Relaxed crystal structures

YZrN2 (P4/mmm), relaxed in r2SCAN:
{"group": "P4/mmm", "cell": {"a": 3.345, "c": 4.716}, "sites": [["Zr", "1a", 0, 0, 0], ["Y", "1d", 0.5, 0.5, 0.5], ["N", "1c", 0.5, 0.5, 0], ["N", "1b", 0, 0, 0.5]]}
